Relaxed structures from a DFT study of randomly placed N vacancies in TaN (Fm-3m); 2.9 per 100 lattice sites, or 6% of the N sites

They can include metastable forms, forms that only their symmetry keeps from distorting, and reference structures, such as a clean host or a free molecule. Many lattices were held, and may come from another functional. Learned potentials proposed many of the starting structures, and made any amorphous part.

A periodic cell (98 N and 104 Ta atoms), relaxed in PBEsol with the lattice free:
202
Lattice="10.8781 6.6104 0.0069 -6.5254 8.8048 -6.4964 -4.3591 6.6345 10.878" pbc="T T T"
N -4.401 6.56 -4.373
N -2.15 8.694 -4.357
Ta 0.012 8.901 -4.445
Ta 2.229 10.886 -4.36
N -4.37 11.042 -4.358
N -2.101 13.024 -4.383
N 2.176 13.078 -4.399
Ta 0.045 13.324 -4.361
N 4.348 15.524 -4.359
Ta -2.183 10.854 -4.318
Ta 2.153 15.304 -4.256
Ta -4.322 8.784 -4.169
N 0.017 11.11 -4.238
N 4.417 11.153 -4.237
Ta 4.299 13.35 -4.234
Ta -2.222 4.449 -2.17
Ta -0.105 6.553 -2.156
N 0.006 8.735 -2.243
N 4.397 8.719 -2.183
Ta 6.606 8.907 -2.151
Ta -4.344 10.809 -2.166
N -2.179 11.074 -2.162
N 2.109 11.206 -2.206
N -0.023 13.153 -2.166
Ta -2.159 13.341 -2.232
Ta 2.113 13.396 -2.229
Ta -4.357 6.668 -2.142
N 2.114 6.777 -2.123
Ta -2.207 8.768 -2.133
Ta 2.188 8.961 -2.142
Ta 4.243 10.928 -2.067
N -6.501 11.017 -2.126
N 6.402 11.102 -2.134
N -4.338 13.118 -2.141
N 4.305 13.163 -2.089
Ta 4.489 15.404 -2.137
N 2.229 15.614 -2.13
Ta -0.014 10.92 -2.044
Ta -0.004 15.438 -2.008
Ta -2.178 6.607 -0.194
Ta 2.126 2.035 -0.062
Ta 0.018 4.517 -0.078
Ta 4.299 4.52 -0.05
Ta -4.365 8.828 -0.095
N -0.064 2.261 0.028
N 2.159 4.231 -0.021
N 6.467 4.255 -0.027
Ta 2.16 6.472 0.024
Ta 6.532 6.492 0.035
N 2.144 8.696 0.019
N 6.446 8.672 -0.003
Ta 8.591 8.944 -0.036
Ta -0.015 8.958 -0.038
Ta 4.306 8.957 -0.006
Ta -2.036 10.942 -0.005
Ta 6.551 10.915 0.017
N -4.252 11.014 0.027
Ta 2.23 10.958 -0.035
Ta -6.473 11.076 0.021
Ta -4.384 13.206 0.034
N -2.168 13.191 -0.001
N 2.205 13.221 0.026
Ta 0.028 13.442 0.019
Ta 4.397 13.401 0.037
N -4.227 15.336 -0.016
Ta -2.006 15.437 0.03
Ta 2.015 15.462 0.011
N 4.26 15.547 0.045
Ta -0.019 17.493 0.034
N -2.149 4.475 0.077
N -4.327 6.55 0.062
N -0.008 6.722 0.084
N 4.343 6.759 0.057
N 8.74 6.773 0.077
N -2.193 8.764 0.088
N 0.106 11.21 0.09
N 4.389 11.196 0.09
N -6.558 13.244 0.068
N 2.19 17.66 0.068
Ta -0.002 15.443 2.027
N 0.057 4.437 2.116
N -2.222 6.59 2.066
N 4.406 8.623 2.129
N 8.69 8.767 2.15
N -4.333 8.977 2.131
N -2.295 10.904 2.135
N -8.626 13.336 2.051
N -6.561 15.297 2.121
Ta -4.39 15.582 2.128
Ta -0.033 2.259 2.227
Ta 2.269 4.51 2.167
Ta 4.334 6.442 2.214
N 2.141 6.714 2.167
N 6.504 6.742 2.248
Ta -4.4 6.757 2.244
N 0.037 8.814 2.158
Ta 2.264 8.899 2.188
Ta 6.537 8.948 2.152
N -6.55 10.865 2.153
Ta 4.311 10.865 2.247
Ta -0.126 11.028 2.223
N 2.096 11.068 2.16
Ta -4.416 11.16 2.213
N 6.506 11.171 2.18
Ta -2.205 13.11 2.241
N 4.332 13.054 2.186
N -0.015 13.228 2.194
N -4.364 13.4 2.185
N -2.201 15.321 2.229
Ta 4.4 15.281 2.211
N 2.2 15.492 2.211
Ta -2.182 17.527 2.195
N 0.013 17.613 2.234
Ta -2.16 4.423 2.303
Ta -0.058 6.598 2.334
Ta -2.173 8.736 2.277
Ta -6.522 13.113 2.268
Ta 2.175 13.24 2.313
Ta 2.193 17.752 2.297
Ta 0.147 19.77 2.297
Ta -0.023 4.447 4.328
Ta 2.026 6.6 4.331
Ta -4.334 8.714 4.331
N 6.523 8.834 4.342
Ta 4.308 8.904 4.277
Ta 8.726 9.035 4.346
Ta 6.682 11.034 4.343
Ta -6.518 11.107 4.294
Ta -2.179 11.131 4.297
Ta -8.753 13.121 4.287
Ta -4.351 13.093 4.326
N -4.309 15.27 4.274
N -0.007 15.398 4.279
Ta -6.47 15.513 4.321
Ta -2.256 19.993 4.313
N -4.436 6.557 4.38
Ta -2.156 6.598 4.354
N 4.277 6.728 4.361
Ta 0.008 8.632 4.36
N -2.161 8.886 4.43
N 2.154 8.859 4.394
N -4.352 10.879 4.409
N -0.001 10.921 4.37
N 4.421 11.067 4.418
Ta 2.178 11.162 4.365
Ta 0.123 13.205 4.394
Ta 4.195 13.234 4.359
N -2.126 13.345 4.43
Ta 2.157 15.229 4.394
Ta -2.164 15.549 4.412
N 4.355 15.475 4.394
N 2.184 17.477 4.442
N -6.584 17.754 4.41
N -2.223 17.79 4.357
N -6.547 13.298 4.496
N -8.635 15.283 4.503
Ta -4.403 17.506 4.46
Ta -0.027 17.604 4.456
N -0.067 19.848 4.467
Ta -2.186 4.44 6.323
Ta 0.047 6.585 6.381
Ta 2.163 13.181 6.44
Ta -4.267 6.669 6.5
N -4.451 8.894 6.54
N -0.05 8.862 6.55
N 4.329 8.899 6.486
N -2.144 10.862 6.477
N 2.095 10.918 6.531
N -6.427 11.056 6.488
Ta -0.034 11.137 6.508
N -4.393 13.323 6.511
Ta -0.09 15.576 6.5
N -2.091 6.555 6.595
Ta -2.268 8.682 6.56
Ta 2.153 8.693 6.619
N 6.49 11.014 6.564
Ta -4.266 11.134 6.594
Ta 4.242 11.135 6.566
Ta -2.211 13.083 6.619
N 4.399 13.321 6.574
N -0.037 13.355 6.594
N -2.222 15.281 6.583
N 2.049 15.382 6.568
Ta 4.209 15.518 6.571
Ta 2.265 17.599 6.597
Ta -6.581 13.22 6.757
N 6.451 13.109 8.637
Ta -4.246 8.678 8.736
Ta 0.071 8.692 8.749
N -2.085 8.957 8.674
N -4.346 10.901 8.698
N 0.068 10.9 8.67
N 4.469 10.941 8.69
Ta -2.124 11.16 8.667
Ta 2.268 11.165 8.693
N 2.096 13.372 8.682
N 4.456 15.391 8.708
Ta -2.207 6.705 8.785
N 2.204 9.004 8.78
Ta -0.057 13.123 8.785
Ta 4.259 13.16 8.782
Ta -4.286 6.644 10.805

A periodic cell (98 N and 104 Ta atoms), relaxed in PBEsol with the lattice free:
202
Lattice="-10.8648 0.0056 -6.6125 -4.3717 8.6568 8.8513 4.3699 8.6677 -8.8628" pbc="T T T"
N -6.405 8.632 -13.336
Ta -4.127 8.645 -13.305
N -4.432 8.608 -11.171
Ta -2.186 8.693 -11.155
N 0.004 8.655 -11.188
Ta -8.65 6.45 -11.1
Ta -6.618 8.76 -11.132
Ta -8.663 10.821 -11.07
Ta -4.222 6.485 -10.984
N -6.428 6.56 -11.033
Ta -4.244 10.758 -11.016
N -6.449 10.867 -10.908
Ta -2.244 6.48 -9.044
Ta 0.018 8.647 -8.99
Ta -4.298 8.7 -9.006
Ta -2.187 10.874 -8.978
Ta -6.519 6.347 -8.888
N -6.472 8.615 -8.883
N -6.483 13.016 -8.882
Ta -8.565 4.349 -8.791
N -4.368 6.52 -8.755
N -8.705 6.551 -8.821
N -2.133 8.672 -8.798
Ta -8.638 8.775 -8.797
N -4.372 10.876 -8.817
N -8.72 10.969 -8.812
Ta -8.674 13.191 -8.804
N 2.143 8.617 -8.699
Ta -6.548 10.838 -8.623
N -2.121 6.541 -6.854
N -4.307 4.323 -6.768
N -6.411 6.605 -6.772
N -4.294 8.669 -6.803
N 0.049 8.661 -6.784
N -2.195 10.829 -6.782
N -4.285 12.991 -6.76
N -6.422 2.194 -6.685
Ta -6.507 4.378 -6.748
N 2.15 6.572 -6.727
N -8.751 8.6 -6.684
N -6.466 15.142 -6.701
Ta -8.674 15.181 -6.718
Ta -8.597 2.154 -6.561
N -8.777 4.284 -6.646
Ta -6.499 8.802 -6.643
Ta -8.585 10.812 -6.602
Ta -4.476 10.842 -6.622
Ta 0.106 10.829 -6.558
Ta -6.517 12.942 -6.623
N -8.753 12.995 -6.618
N -10.798 2.226 -6.481
Ta -2.118 4.39 -6.538
Ta -8.59 6.42 -6.529
N -10.801 6.537 -6.469
Ta -4.255 6.507 -6.529
Ta 0.011 6.501 -6.505
Ta -2.106 8.695 -6.512
Ta 2.219 8.806 -6.539
N -10.819 10.84 -6.476
Ta -2.067 12.966 -6.481
N -10.891 15.174 -6.528
Ta -4.379 4.324 -4.577
Ta -0.111 4.323 -4.551
Ta -6.593 6.446 -4.617
Ta -2.198 6.474 -4.565
Ta -8.583 8.712 -4.561
Ta -4.331 8.658 -4.585
Ta -0.094 8.652 -4.561
Ta -2.14 10.823 -4.568
Ta -0.096 13.019 -4.554
Ta -6.534 2.036 -4.49
N -10.845 4.362 -4.507
Ta -8.674 4.376 -4.487
N -10.775 8.72 -4.516
Ta -6.502 10.871 -4.53
N -10.75 12.989 -4.466
Ta -8.472 12.974 -4.463
Ta -4.488 13.008 -4.528
Ta -6.524 15.13 -4.501
N -8.746 2.167 -4.355
N -6.519 4.277 -4.365
N -6.459 8.638 -4.354
N -4.308 10.829 -4.364
N 2.119 13.007 -4.366
N -8.732 15.137 -4.408
Ta -10.969 2.144 -4.313
N -4.347 2.161 -4.281
N -2.249 4.308 -4.257
N 2.032 4.328 -4.291
N -8.749 6.546 -4.301
N -4.393 6.484 -4.313
N 0.008 6.485 -4.275
Ta -10.934 6.574 -4.283
N -2.215 8.645 -4.257
N 2.07 8.615 -4.345
N -8.734 10.841 -4.343
N 0.025 10.836 -4.297
Ta -10.987 10.863 -4.284
N -2.279 12.986 -4.26
Ta -10.96 15.113 -4.311
N -4.35 15.168 -4.286
N -4.317 4.313 -2.364
N -6.458 6.496 -2.445
N -6.436 10.776 -2.372
N -2.163 10.852 -2.369
N -6.452 2.212 -2.336
N -2.165 2.177 -2.27
Ta -10.915 4.297 -2.288
N -8.689 4.298 -2.311
N 0.051 4.322 -2.323
N -2.189 6.515 -2.35
Ta -10.936 8.596 -2.284
N 0.036 8.633 -2.34
N -8.712 8.681 -2.34
N -4.314 8.661 -2.349
N -8.755 13.004 -2.307
Ta -6.519 12.968 -2.344
N -4.331 13.002 -2.344
N 0.012 12.976 -2.325
N -6.4 15.157 -2.346
N -2.038 15.173 -2.342
Ta -13.005 10.865 -2.23
Ta -4.311 2.14 -2.071
Ta -6.485 4.357 -2.094
N -10.792 6.439 -2.124
Ta -8.587 6.493 -2.077
Ta -4.334 6.479 -2.087
Ta -0.05 6.472 -2.063
Ta -6.496 8.631 -2.097
N -10.785 10.781 -2.144
Ta -4.302 10.846 -2.105
Ta -0.014 10.796 -2.082
Ta -8.588 10.863 -2.097
Ta -10.937 13 -2.147
Ta -2.162 13.029 -2.078
Ta -4.231 15.162 -2.089
Ta 0.182 15.167 -2.149
Ta -0.015 2.167 -2.048
Ta -2.137 4.345 -2.043
Ta -13.035 6.534 -2.023
Ta -2.132 8.691 -2.047
Ta -6.591 10.79 -0.167
Ta -0.091 0.044 -0.079
Ta -4.423 4.348 -0.132
Ta -8.667 4.377 -0.121
Ta -0.132 4.376 -0.117
Ta -6.564 6.511 -0.13
Ta -8.675 8.652 -0.125
Ta -4.418 8.686 -0.119
Ta -0.107 8.681 -0.12
Ta -2.182 10.807 -0.11
Ta -8.793 12.981 -0.091
Ta -4.339 12.986 -0.14
Ta -0.078 12.987 -0.11
Ta -2.256 15.124 -0.115
Ta -11.04 6.524 0.04
Ta -2.148 6.493 -0.047
N -10.858 8.744 -0.012
N -13.073 10.791 0.028
Ta -10.903 11.029 -0.002
N -6.526 12.979 0.036
Ta -2.147 2.144 0.142
N -4.356 2.17 0.122
N -8.787 6.515 0.129
N -4.354 6.512 0.133
Ta -13.036 8.53 0.088
N -8.738 10.806 0.127
N -4.387 10.833 0.13
N -4.436 15.141 0.14
N -2.289 4.326 0.161
N -6.549 4.364 0.191
N -6.547 8.653 0.188
N -2.268 8.652 0.196
N -2.209 12.965 0.201
N -4.298 4.325 2.073
N -6.527 6.482 2.066
N -8.678 8.632 2.118
N -4.281 8.644 2.097
N -2.265 10.829 2.131
N -6.52 10.855 2.051
N -4.301 12.984 2.087
N -2.214 6.429 2.207
Ta -2.132 4.16 2.324
N -13.131 8.67 2.263
Ta -10.894 8.675 2.278
Ta -8.667 6.461 2.368
Ta -4.377 6.474 2.352
Ta -2.084 8.641 2.37
Ta -6.462 8.658 2.375
Ta -8.642 10.796 2.357
Ta -4.407 10.807 2.358
Ta -2.122 13.016 2.379
Ta -6.552 6.495 4.346
Ta -4.477 8.685 4.316
Ta -6.555 10.797 4.313
Ta -8.912 8.649 4.351
N -4.361 6.52 4.54
N -6.679 8.656 4.606
N -2.287 8.718 4.552
N -4.351 10.835 4.587
N -4.365 8.668 6.547
Ta -6.547 8.652 6.787

A periodic cell (98 N and 104 Ta atoms), relaxed in PBEsol with the lattice free:
202
Lattice="-0.0128 -8.7031 8.6666 -4.4315 8.6715 8.6414 -13.2963 -2.1788 -2.1496" pbc="T T T"
Ta -6.75 -2.092 -0.06
N -13.463 -2.17 0.041
Ta -11.203 -2.173 0.027
N -8.987 -2.235 0.043
Ta -8.723 -0.049 0.003
Ta -13.176 -0.024 0.059
N -6.553 -2.228 2.107
N -2.123 -2.12 2.146
Ta -11.245 -0.079 2.13
N -9.054 0.025 2.137
Ta -6.792 -0.04 2.138
N -2.108 2.138 2.135
N -13.417 -4.33 2.158
Ta -11.224 -4.343 2.153
N -8.995 -4.255 2.153
N -10.93 -2.207 2.208
Ta -13.191 -2.143 2.21
Ta -8.73 -2.087 2.212
N -13.459 0.041 2.201
N -4.607 -0.046 2.167
Ta -2.377 0.037 2.163
N -10.957 2.093 2.214
Ta -8.733 2.134 2.158
Ta -13.3 -6.529 2.316
Ta -4.38 -2.211 2.298
Ta -4.381 2.137 2.283
N -9.02 -6.573 4.348
Ta -11.251 -6.53 4.343
Ta -6.77 -6.499 4.276
Ta -13.298 -4.539 4.337
Ta -8.756 -4.419 4.286
N -2.214 -4.444 4.328
Ta -4.42 -4.229 4.329
N -13.421 -2.319 4.348
Ta -6.565 -2.194 4.29
Ta -2.356 -2.193 4.318
Ta -13.182 -0.119 4.337
Ta -8.727 -0.003 4.277
N -6.537 -0.029 4.328
Ta -4.371 -0.028 4.322
N -2.105 -0.012 4.335
N -10.949 0.052 4.302
Ta -15.638 2.109 4.33
N -13.372 2.087 4.347
N -8.853 2.192 4.341
Ta -2.357 2.165 4.322
Ta -4.409 4.166 4.339
Ta -13.287 -8.541 4.372
N -6.588 -4.357 4.432
N -11.029 -4.337 4.352
N -8.899 -2.205 4.38
Ta -11.204 -2.133 4.371
N -15.4 -0.041 4.359
Ta -6.532 2.143 4.353
Ta -11.167 2.244 4.351
N -15.344 4.262 4.368
Ta -13.138 4.271 4.36
Ta -4.402 -2.19 6.319
Ta -13.299 -6.539 6.383
N -9.007 -0.05 6.439
Ta -4.348 2.146 6.368
Ta -11.196 4.251 6.443
N -10.937 6.426 6.426
Ta -11.258 -8.663 6.489
N -9.029 -8.649 6.53
N -6.544 -6.56 6.471
Ta -4.337 -6.579 6.534
N -11.01 -6.522 6.534
Ta -8.725 -6.502 6.479
N -2.148 -6.532 6.463
Ta -11.245 -4.387 6.54
N -8.961 -4.352 6.484
N -4.418 -4.379 6.494
N -13.419 -4.328 6.524
Ta -2.07 -4.35 6.5
N -10.912 -2.245 6.511
N -6.553 -2.161 6.503
N -2.194 -2.18 6.515
N -15.356 -2.099 6.484
Ta -13.174 -2.127 6.488
Ta -11.204 -0.096 6.488
Ta -6.776 0.017 6.515
N -4.571 -0.023 6.494
Ta -2.348 -0.021 6.51
Ta -15.632 0.067 6.548
N -13.424 0.058 6.493
N -10.929 2.073 6.477
Ta -8.719 2.104 6.539
N -15.362 2.233 6.478
N -6.518 2.183 6.522
N -9.006 4.274 6.508
Ta -6.76 4.348 6.485
Ta -15.657 4.396 6.482
N -13.437 4.406 6.505
N -4.542 4.361 6.522
Ta -17.64 6.436 6.511
Ta -8.725 6.447 6.521
N -13.455 -8.746 6.559
Ta -8.7 -2.203 6.554
Ta -13.176 2.236 6.554
Ta -6.685 -4.353 6.658
N -2.112 -8.755 8.615
N -10.957 -8.684 8.645
N -13.422 -6.581 8.59
Ta -2.36 -6.579 8.609
N -8.961 -6.537 8.65
Ta -4.623 -4.365 8.646
Ta -15.65 -2.292 8.598
N -13.454 -2.286 8.648
N -4.464 -2.216 8.566
Ta -8.73 0.025 8.614
Ta -15.645 2.091 8.623
N -4.561 2.128 8.591
Ta -11.225 2.202 8.606
Ta -17.627 4.349 8.617
N -15.398 4.293 8.638
Ta -8.743 4.35 8.649
N -6.493 4.289 8.645
N -10.97 4.383 8.641
N -4.596 6.444 8.624
Ta -6.804 6.451 8.615
Ta -4.334 -8.668 8.692
N -6.528 -8.58 8.656
Ta -11.216 -6.501 8.73
Ta -6.698 -6.344 8.672
N -15.474 -4.458 8.734
Ta -13.2 -4.438 8.71
N -10.953 -4.33 8.682
Ta -8.715 -4.337 8.677
N -2.275 -4.348 8.679
Ta -11.22 -2.159 8.659
N -8.959 -2.157 8.676
Ta -6.631 -2.227 8.732
Ta -2.31 -2.107 8.697
N -15.393 -0.108 8.695
Ta -13.19 -0.125 8.658
N -10.95 0.014 8.67
N -6.491 -0.032 8.676
Ta -4.299 -0.042 8.652
N -13.446 2.059 8.712
Ta -6.774 2.131 8.667
N -9.029 2.188 8.671
Ta -13.188 4.243 8.654
Ta -4.301 4.287 8.698
N -9.01 6.524 8.717
N -4.545 -6.515 8.751
N -15.467 -6.497 10.845
Ta -13.216 -6.494 10.808
N -6.577 -6.518 10.843
Ta -2.316 -4.461 10.847
Ta -11.221 -4.436 10.823
N -4.468 -4.351 10.823
Ta -6.645 -4.289 10.754
N -10.954 -2.268 10.795
Ta -8.714 -2.214 10.81
N -15.492 -2.129 10.793
Ta -13.196 -2.142 10.807
Ta -4.46 -2.147 10.833
N -13.425 0.044 10.841
N -8.961 -0.044 10.804
Ta -15.652 0.069 10.838
N -4.516 0.064 10.806
N -10.948 2.076 10.761
Ta -8.718 2.12 10.805
N -15.436 2.197 10.806
N -6.516 2.159 10.806
Ta -4.311 2.231 10.789
Ta -11.193 4.252 10.836
N -8.999 4.275 10.803
Ta -6.775 4.387 10.804
N -8.948 -4.393 10.852
Ta -15.673 -4.291 10.923
N -13.463 -4.318 10.868
Ta -11.2 -0.091 10.859
Ta -6.673 -0.087 10.871
Ta -13.184 2.237 10.859
N -4.574 4.383 10.89
Ta -11.204 -2.115 12.935
Ta -6.658 -2.143 12.902
N -6.57 -4.366 12.961
N -10.927 -4.288 12.96
Ta -8.727 -4.317 13.039
Ta -15.657 -2.292 12.971
N -4.513 -2.311 12.992
N -13.438 -2.236 12.987
N -8.957 -2.179 12.992
N -15.453 -0.074 12.984
Ta -13.176 -0.057 13.019
Ta -4.536 -0.065 12.97
N -10.935 0.033 13.01
Ta -8.711 -0.041 12.989
Ta -6.704 1.961 12.958
N -4.528 2.117 12.973
N -8.937 2.174 12.977
Ta -6.694 -0.048 15.012
N -6.501 -2.208 15.111
N -15.4 -2.147 15.15
Ta -13.183 -2.133 15.175
Ta -4.319 -2.137 15.151
Ta -11.196 -0.097 15.156
N -8.97 -0.088 15.157
N -4.53 0.084 15.155
